Relaxed structures from a DFT study of the aqueous half-reaction [MoF2(OH)3(H2O)]⁻ + H⁺ + e⁻ ⇌ [MoF2(OH)2(H2O)2]⁻

They can include metastable forms and fragments. Learned potentials proposed many of the starting structures.

A dissolved species (2 F, 3 H, 1 Mo and 3 O atoms, charge -1, triplet), relaxed in B3LYP-D4 in a continuum of water:
9
pbc="F F F"
Mo 0.164 0.234 -0.106
F -0.921 -1.323 0.601
F 1.245 1.785 -0.807
O -0.886 0.222 -1.719
O -0.398 1.295 1.397
O 1.758 -0.837 0.012
H -0.988 0.826 2.013
H 1.603 -1.739 0.342
H -1.577 -0.463 -1.733

A dissolved species (2 F, 5 H, 1 Mo and 4 O atoms, charge -1, triplet), relaxed in B3LYP-D4 in a continuum of water:
12
pbc="F F F"
Mo -0.458 -0.026 -0.135
F -0.54 0.167 -2.146
F -0.361 -0.216 1.879
O 1.865 0.183 -0.227
O -2.378 -0.197 -0.098
O -0.185 1.915 0.066
O 0.145 -1.892 -0.317
H 2.307 -0.507 -0.748
H 2.176 1.032 -0.584
H -2.75 -0.319 0.793
H -0.106 2.208 0.988
H 0.284 -2.348 0.529

A dissolved species (2 F, 3 H, 1 Mo and 3 O atoms, charge -1, triplet), relaxed in B3LYP-D4 in a continuum of water:
9
pbc="F F F"
Mo -0.06 -0.072 0.042
F -1.266 -1.411 0.953
F 1.146 1.27 -0.873
O -1.148 -0.167 -1.542
O -0.462 1.219 1.411
O 1.439 -1.258 0.254
H -1.07 0.884 2.093
H 2.276 -0.894 -0.085
H -0.855 0.429 -2.253

A dissolved species (2 F, 5 H, 1 Mo and 4 O atoms, charge -1, triplet), relaxed in B3LYP-D4 in a continuum of water:
12
pbc="F F F"
Mo 0.256 0.275 0.372
F -0.753 -1.429 0.8
F 1.257 1.974 -0.068
O 1.713 -0.821 -0.378
O 0.781 0.476 2.216
O -1.463 1.235 0.299
O -0.318 0.127 -1.888
H -1.273 0.158 -2.062
H -2.232 0.686 0.523
H 0.009 -0.675 -2.328
H 1.571 -1.777 -0.286
H 0.451 -0.227 2.801

A dissolved species (2 F, 5 H, 1 Mo and 4 O atoms, charge -1, triplet), relaxed in B3LYP-D4 in a continuum of water:
12
pbc="F F F"
Mo -0.02 -0.464 -0.071
F 0.802 -1.379 1.533
F -0.841 0.463 -1.675
O 0.396 1.594 0.946
O -0.336 -2.193 -0.865
O 1.764 0.017 -0.756
O -1.683 -0.129 0.931
H -0.029 1.702 1.813
H -0.762 -2.158 -1.739
H 1.747 0.475 -1.612
H 1.34 1.77 1.085
H -2.379 0.303 0.409

A dissolved species (2 F, 3 H, 1 Mo and 3 O atoms, charge -1, singlet), relaxed in B3LYP-D4 in a continuum of water:
9
pbc="F F F"
Mo -0.636 -0.036 -0.293
F -1.292 1.363 -1.617
F -1.154 1.314 1.101
O 0.574 -0.789 1.335
O -1.534 -1.426 -0.699
O 1.098 0.185 -1.249
H 1.534 -0.897 1.225
H 0.982 0.742 -2.039
H 0.428 -0.456 2.237

A dissolved species (2 F, 5 H, 1 Mo and 4 O atoms, charge -1, singlet), relaxed in B3LYP-D4 in a continuum of water:
12
pbc="F F F"
Mo 1.049 0.03 0.213
F 2.207 0.107 -1.453
F 0.845 2.082 -0.035
O 0.608 -1.858 -0.401
O -0.752 0.032 1.427
O -0.73 0.475 -1.462
O 2.153 -0.12 1.499
H -0.182 -2.228 0.025
H -1.299 0.833 1.488
H -1.551 -0.033 -1.369
H -0.981 1.403 -1.323
H -1.366 -0.722 1.391

A dissolved species (2 F, 3 H, 1 Mo and 3 O atoms, charge -1, singlet), relaxed in B3LYP-D4 in a continuum of water:
9
pbc="F F F"
Mo -0.221 -0.031 0.8
F 0.449 0.888 2.494
F -1.144 1.715 0.459
O -0.629 -0.302 -1.311
O 1.727 -0.164 0.366
O -0.93 -1.443 1.436
H -1.251 0.298 -1.755
H 1.922 -0.462 -0.537
H 0.077 -0.499 -1.952

A dissolved species (2 F, 5 H, 1 Mo and 4 O atoms, charge -1, singlet), relaxed in B3LYP-D4 in a continuum of water:
12
pbc="F F F"
Mo -0.708 0.097 0.339
F -2.498 -0.789 -0.069
F -1.683 1.792 0.91
O 0.245 -1.712 -0.667
O 1.202 1.322 0.49
O -0.638 0.798 -1.573
O -0.287 -0.619 1.851
H 1.211 1.966 1.218
H -0.206 -2.553 -0.487
H 2.031 0.825 0.578
H 0.152 0.745 -2.127
H 1.179 -1.873 -0.463

A dissolved species (2 F, 3 H, 1 Mo and 3 O atoms, charge -1, singlet), relaxed in B3LYP-D4 in a continuum of water:
9
pbc="F F F"
Mo -0.153 0.454 0.319
F 1.251 1.239 -0.913
F -1.515 -1.016 0.047
O -1.432 1.501 -0.82
O -0.138 1.117 1.884
O 1.254 -1.177 0.289
H 0.967 -2.105 0.232
H -2.308 1.081 -0.812
H 2.075 -1.094 -0.227

A dissolved species with 12 outer waters (2 F, 27 H, 1 Mo and 15 O atoms, charge -1, triplet), relaxed in B3LYP-D4 in a continuum of water:
45
pbc="F F F"
Mo -0.327 -0.177 -1.644
F -0.861 -1.79 -0.482
F 0.224 1.378 -2.815
O -1.485 -0.807 -3.034
O -1.061 1.056 -0.385
O 1.51 -0.729 -1.503
H -1.516 0.695 0.426
H 1.74 -1.537 -0.975
H -2.155 -1.497 -2.791
O 2.455 -2.762 0.088
H 2.414 -3.656 -0.284
H 1.766 -2.748 0.801
O -3.594 -2.475 -2.363
H -3.646 -2.401 -1.385
H -3.465 -3.42 -2.534
O -3.3 -2.073 0.44
H -3.384 -2.902 0.935
H -2.362 -2.045 0.133
O 0.344 -2.55 1.799
H 0.356 -1.731 2.345
H -0.172 -2.292 1.004
O 1.689 1.794 1.998
H 1.061 2.427 1.569
H 2.255 1.473 1.255
O 3.124 1.048 -0.22
H 2.587 0.373 -0.711
H 4.023 0.69 -0.175
O -2.292 0.692 -5.178
H -2.999 0.18 -5.597
H -2.008 0.142 -4.408
O 3.204 3.06 3.922
H 3.401 2.378 4.58
H 2.665 2.596 3.236
O -0.081 3.376 0.609
H -0.488 2.587 0.168
H -0.791 3.757 1.146
O -2.291 0.222 1.882
H -1.493 -0.001 2.412
H -2.694 -0.627 1.61
O 0.17 -0.138 3.137
H 0.281 -0.068 4.097
H 0.753 0.565 2.741
O 2.255 3.019 -2.069
H 1.5 2.469 -2.376
H 2.687 2.446 -1.403

A dissolved species with 12 outer waters (2 F, 27 H, 1 Mo and 15 O atoms, charge -1, triplet), relaxed in B3LYP-D4 in a continuum of water:
45
pbc="F F F"
Mo -0.442 -0.621 0.144
F -1.692 -2.15 -0.504
F 0.779 0.853 0.774
O -1.279 0.601 -1.077
O -1.169 -0.743 1.914
O 1.08 -1.654 -0.406
H -1.922 -1.374 2
H 0.887 -2.533 -0.81
H -2.117 0.26 -1.474
O 0.385 4.684 -0.61
H -0.422 4.161 -0.381
H 0.657 5.102 0.222
O 4.327 1.363 -1.276
H 4.548 1.222 -2.208
H 3.451 1.83 -1.286
O -2.829 1.596 2.086
H -2.472 2.192 1.39
H -2.176 0.866 2.137
O 3.68 -0.981 0.033
H 2.738 -1.204 -0.173
H 3.892 -0.16 -0.474
O 3.632 -0.374 2.719
H 3.679 -0.596 1.756
H 4.445 -0.743 3.094
O -3.696 -0.653 -1.7
H -4.134 -0.362 -0.867
H -3.165 -1.422 -1.416
O -3.469 -2.367 1.592
H -4.013 -1.577 1.376
H -2.976 -2.535 0.765
O 1.824 2.364 -1.171
H 1.436 1.802 -0.463
H 1.435 3.253 -1.011
O -4.681 0.042 0.821
H -4.083 0.684 1.289
H -5.587 0.316 1.028
O -1.804 3.073 -0.098
H -2.566 3.418 -0.589
H -1.592 2.203 -0.528
O -0.002 -4.032 -1.427
H -0.002 -4.08 -2.396
H -0.795 -3.5 -1.199
O 5.303 -3.058 -0.754
H 4.735 -2.301 -0.468
H 6.175 -2.865 -0.378

A dissolved species with 12 outer waters (2 F, 29 H, 1 Mo and 16 O atoms, charge -1, triplet), relaxed in B3LYP-D4 in a continuum of water:
48
pbc="F F F"
Mo -0.334 0.653 0.142
F -0.48 1.167 -1.84
F -0.173 0.237 2.14
O 1.997 0.741 0.132
O -2.221 0.484 0.173
O -0.036 2.568 0.545
O 0.163 -1.182 -0.423
H 2.337 0.199 -0.621
H 2.318 1.658 -0.044
H -2.616 -0.081 0.89
H 0.16 2.774 1.483
H 0.481 -1.807 0.269
O 2.883 -0.884 2.234
H 2.634 -0.236 1.537
H 3.835 -1.022 2.12
O 2.336 -0.912 -2.016
H 1.493 -1.194 -1.576
H 2.939 -1.667 -1.947
O 2.297 3.338 -0.761
H 1.397 3.283 -0.365
H 2.195 2.918 -1.645
O -3.783 -2.994 -0.342
H -3.028 -2.797 -0.959
H -3.738 -3.949 -0.183
O 0.501 2.53 3.365
H 0.311 1.604 3.099
H 1.456 2.55 3.529
O -3.311 -1.386 1.855
H -2.525 -1.757 2.317
H -3.493 -2.015 1.116
O -0.94 -2.095 3.17
H -0.653 -1.191 2.909
H -0.31 -2.653 2.67
O 1.818 1.77 -3.075
H 2.271 0.928 -2.88
H 0.918 1.606 -2.712
O 1.191 -2.915 1.522
H 1.894 -2.282 1.814
H 1.655 -3.701 1.2
O -1.446 4.471 -0.809
H -0.933 3.784 -0.317
H -0.77 5.027 -1.223
O -2.316 -0.03 -3.375
H -1.642 0.467 -2.857
H -2 -0.002 -4.291
O -1.719 -2.386 -1.993
H -1.996 -1.63 -2.56
H -1.019 -1.991 -1.414

A dissolved species with 12 outer waters (2 F, 29 H, 1 Mo and 16 O atoms, charge -1, triplet), relaxed in B3LYP-D4 in a continuum of water:
48
pbc="F F F"
Mo 0.054 0.648 -0.647
F 0.473 0.347 -2.583
F -0.44 1.073 1.303
O 2.295 0.731 -0.342
O -1.853 0.419 -1.071
O 0.277 2.606 -0.823
O 0.381 -1.184 -0.034
H 2.775 0.057 -0.91
H 2.675 1.616 -0.577
H -2.406 0.214 -0.274
H -0.264 3.135 -0.207
H -0.207 -1.517 0.683
O -0.101 -1.984 -3.812
H 0.182 -1.099 -3.491
H -1.015 -2.045 -3.45
O -3.327 -0.337 1.134
H -4.126 -0.821 0.875
H -2.702 -1.029 1.462
O -2.568 -1.767 -2.538
H -2.323 -0.943 -2.041
H -3.3 -1.504 -3.115
O -1.399 -2.138 1.903
H -1.614 -3.079 1.817
H -1.03 -2.026 2.82
O 3.301 -0.077 2.13
H 2.957 0.207 1.251
H 3.407 -1.037 2.053
O -0.34 -1.639 4.343
H 0.302 -2.309 4.624
H 0.205 -0.844 4.09
O 1.522 -2.93 -1.723
H 1.082 -2.362 -1.035
H 0.979 -2.756 -2.526
O 2.835 3.29 -1.075
H 3.118 3.865 -0.348
H 1.843 3.239 -1.003
O -3.135 2.843 -1.298
H -4.081 2.637 -1.255
H -2.686 1.962 -1.33
O 0.98 0.562 3.505
H 1.846 0.306 3.111
H 0.432 0.785 2.718
O -1.832 3.435 1.133
H -1.455 2.557 1.346
H -2.391 3.271 0.342
O 3.513 -1.091 -1.851
H 2.855 -1.838 -1.852
H 4.309 -1.451 -1.433
